Relaxed surfaces of Lu2TiO5 (Cmcm)

Miller indices refer to the conventional cell with roughly a = 4.0 Å, b = 10.7 Å, c = 10.4 Å. A slab's termination, or an adsorbate's site, needn't be the most stable one. Unless it was free, the lattice is the bulk crystal's, which may come from another functional.

A (110) slab (12 Lu, 30 O and 6 Ti atoms), relaxed in r2SCAN+rVV10:
48
Lattice="5.7404 0 0 0 10.2925 0 0 0 24.9368" pbc="T T F"
O 1.61 1.05 7.675
O 1.61 4.096 7.675
O 1.844 7.719 7.84
Lu 2.935 5.774 8.213
Lu 2.935 9.664 8.213
Ti 2.531 2.573 8.431
O 3.923 1.263 8.685
O 3.923 3.883 8.685
O 4.992 6.398 8.711
O 4.992 9.04 8.711
Lu 0.124 0.716 9.234
Lu 0.124 4.43 9.234
Ti 0.496 7.719 9.178
O 1.651 6.02 9.821
O 1.651 9.419 9.821
O 1.414 2.573 9.9
O 0.01 0.929 11.375
O 0.01 4.218 11.375
O 0.238 7.719 11.408
Lu 1.516 5.844 11.945
Lu 1.516 9.595 11.945
Ti 1.144 2.573 12.016
O 2.396 1.26 12.419
O 2.396 3.886 12.419
O 3.498 6.406 12.518
O 3.498 9.033 12.518
Ti 4.749 7.719 12.921
Lu 4.377 0.698 12.991
Lu 4.377 4.449 12.991
O 5.655 2.573 13.529
O 0.143 6.075 13.562
O 0.143 9.364 13.562
O 4.479 7.719 15.037
O 4.242 0.874 15.116
O 4.242 4.272 15.116
Lu 0.029 5.863 15.703
Lu 0.029 9.576 15.703
Ti 5.397 2.573 15.759
O 0.902 1.252 16.225
O 0.902 3.894 16.225
O 1.971 6.409 16.252
O 1.971 9.029 16.252
Ti 3.362 7.719 16.506
Lu 2.958 0.628 16.724
Lu 2.958 4.518 16.724
O 4.049 2.573 17.096
O 4.284 6.196 17.262
O 4.284 9.243 17.262

A (100) slab (24 Lu, 60 O and 12 Ti atoms), relaxed in r2SCAN+rVV10:
96
Lattice="10.2925 0 0 0 10.7598 0 0 0 25.2517" pbc="T T F"
O 1.264 0.441 7.603
O 3.882 0.441 7.603
O 1.077 2.992 7.637
O 4.069 2.992 7.637
O 6.224 7.768 7.637
O 9.215 7.768 7.637
O 6.411 10.319 7.603
O 9.028 10.319 7.603
Lu 5.783 1.584 7.654
Lu 9.656 1.584 7.654
O 7.719 2.734 7.736
O 2.573 8.025 7.736
Lu 0.636 9.176 7.654
Lu 4.51 9.176 7.654
Ti 2.573 1.823 7.974
Ti 7.719 8.937 7.974
Ti 7.719 3.465 9.488
O 6.4 4.797 9.541
O 9.039 4.797 9.541
O 1.254 5.963 9.541
O 3.892 5.963 9.541
Ti 2.573 7.295 9.488
O 5.985 2.192 9.62
O 9.454 2.192 9.62
Lu 0.727 3.857 9.586
Lu 4.419 3.857 9.586
Lu 5.873 6.903 9.586
Lu 9.566 6.903 9.586
O 0.838 8.568 9.62
O 4.308 8.568 9.62
O 2.573 2.349 9.76
O 7.719 8.411 9.76
Lu 5.839 1.525 11.64
Lu 9.6 1.525 11.64
O 7.719 2.891 11.592
O 0.932 3.16 11.617
O 4.214 3.16 11.617
O 6.078 7.6 11.617
O 9.361 7.6 11.617
O 2.573 7.869 11.592
Lu 0.693 9.235 11.64
Lu 4.454 9.235 11.64
O 1.264 0.54 11.726
O 3.882 0.54 11.726
O 6.411 10.22 11.726
O 9.028 10.22 11.726
Ti 2.573 1.857 11.787
Ti 7.719 8.903 11.787
Ti 7.719 3.523 13.465
O 6.411 4.84 13.525
O 9.028 4.84 13.525
O 1.264 5.92 13.525
O 3.882 5.92 13.525
Ti 2.573 7.237 13.465
O 6.078 2.22 13.634
O 9.361 2.22 13.634
Lu 0.693 3.855 13.612
Lu 4.454 3.855 13.612
Lu 5.839 6.905 13.612
Lu 9.6 6.905 13.612
O 0.932 8.54 13.634
O 4.214 8.54 13.634
O 2.573 2.489 13.66
O 7.719 8.271 13.66
O 7.719 3.031 15.492
O 2.573 7.729 15.492
O 0.838 3.188 15.631
O 4.308 3.188 15.631
O 5.985 7.572 15.631
O 9.454 7.572 15.631
O 1.254 0.583 15.71
O 3.892 0.583 15.71
Lu 5.873 1.523 15.666
Lu 9.566 1.523 15.666
Lu 0.727 9.237 15.666
Lu 4.419 9.237 15.666
O 6.4 10.176 15.71
O 9.039 10.176 15.71
Ti 2.573 1.915 15.763
Ti 7.719 8.845 15.763
Ti 7.719 3.557 17.278
Ti 2.573 7.203 17.278
O 2.573 2.645 17.515
O 7.719 8.114 17.515
O 6.224 2.388 17.615
O 9.215 2.388 17.615
Lu 0.636 3.796 17.597
Lu 4.51 3.796 17.597
O 6.411 4.939 17.648
O 9.028 4.939 17.648
O 1.264 5.821 17.648
O 3.882 5.821 17.648
Lu 5.783 6.964 17.597
Lu 9.656 6.964 17.597
O 1.077 8.372 17.615
O 4.069 8.372 17.615

A (110) slab (20 Lu, 50 O and 10 Ti atoms), relaxed in r2SCAN+rVV10 with the first 32 atoms held:
80
Lattice="5.7404 0 0 0 10.2925 0 0 0 32.4431" pbc="T T F"
O 3.454 6.411 12.657
O 3.454 9.027 12.657
Lu 4.387 0.713 13.004
Lu 4.387 4.433 13.004
Ti 4.686 7.719 13.116
O 5.709 2.573 13.496
O 0.149 6.08 13.564
O 0.149 9.359 13.564
O 4.348 0.934 15.126
O 4.348 4.212 15.126
O 4.528 7.719 15.193
Ti 5.551 2.573 15.574
Lu 0.109 5.86 15.685
Lu 0.109 9.579 15.685
O 1.042 1.265 16.033
O 1.042 3.881 16.033
O 2.057 6.411 16.41
O 2.057 9.027 16.41
Lu 2.99 0.713 16.758
Lu 2.99 4.433 16.758
Ti 3.289 7.719 16.869
O 4.312 2.573 17.25
O 4.492 6.08 17.317
O 4.492 9.359 17.317
O 2.951 0.934 18.879
O 2.951 4.212 18.879
O 3.131 7.719 18.947
Ti 4.154 2.573 19.327
Lu 4.453 5.86 19.439
Lu 4.453 9.579 19.439
O 5.386 1.265 19.786
O 5.386 3.881 19.786
O 1.597 1.049 7.673
O 1.597 4.097 7.673
O 1.83 7.719 7.878
Lu 2.922 5.785 8.214
Lu 2.922 9.653 8.214
Ti 2.527 2.573 8.412
O 3.917 1.266 8.663
O 3.917 3.881 8.663
O 4.973 6.401 8.751
O 4.973 9.038 8.751
Lu 0.112 0.712 9.233
Lu 0.112 4.434 9.233
Ti 0.471 7.719 9.247
O 1.653 6.004 9.829
O 1.653 9.435 9.829
O 1.41 2.573 9.896
O 0.007 0.921 11.377
O 0.007 4.226 11.377
O 0.238 7.719 11.422
Ti 1.192 2.573 11.947
Lu 1.506 5.867 11.944
Lu 1.506 9.572 11.944
O 2.421 1.259 12.376
O 2.421 3.887 12.376
O 0.679 6.406 20.067
O 0.679 9.033 20.067
Lu 1.594 0.72 20.5
Lu 1.594 4.426 20.5
Ti 1.908 7.719 20.496
O 2.862 2.573 21.022
O 3.093 6.067 21.066
O 3.093 9.372 21.066
O 1.69 7.719 22.547
O 1.447 0.857 22.614
O 1.447 4.289 22.614
Ti 2.629 2.573 23.196
Lu 2.988 5.859 23.21
Lu 2.988 9.58 23.21
O 3.867 1.254 23.692
O 3.867 3.892 23.692
O 4.923 6.412 23.78
O 4.923 9.027 23.78
Ti 0.572 7.719 24.031
Lu 0.177 0.639 24.229
Lu 0.177 4.507 24.229
O 1.27 2.573 24.565
O 1.502 6.196 24.77
O 1.502 9.243 24.77
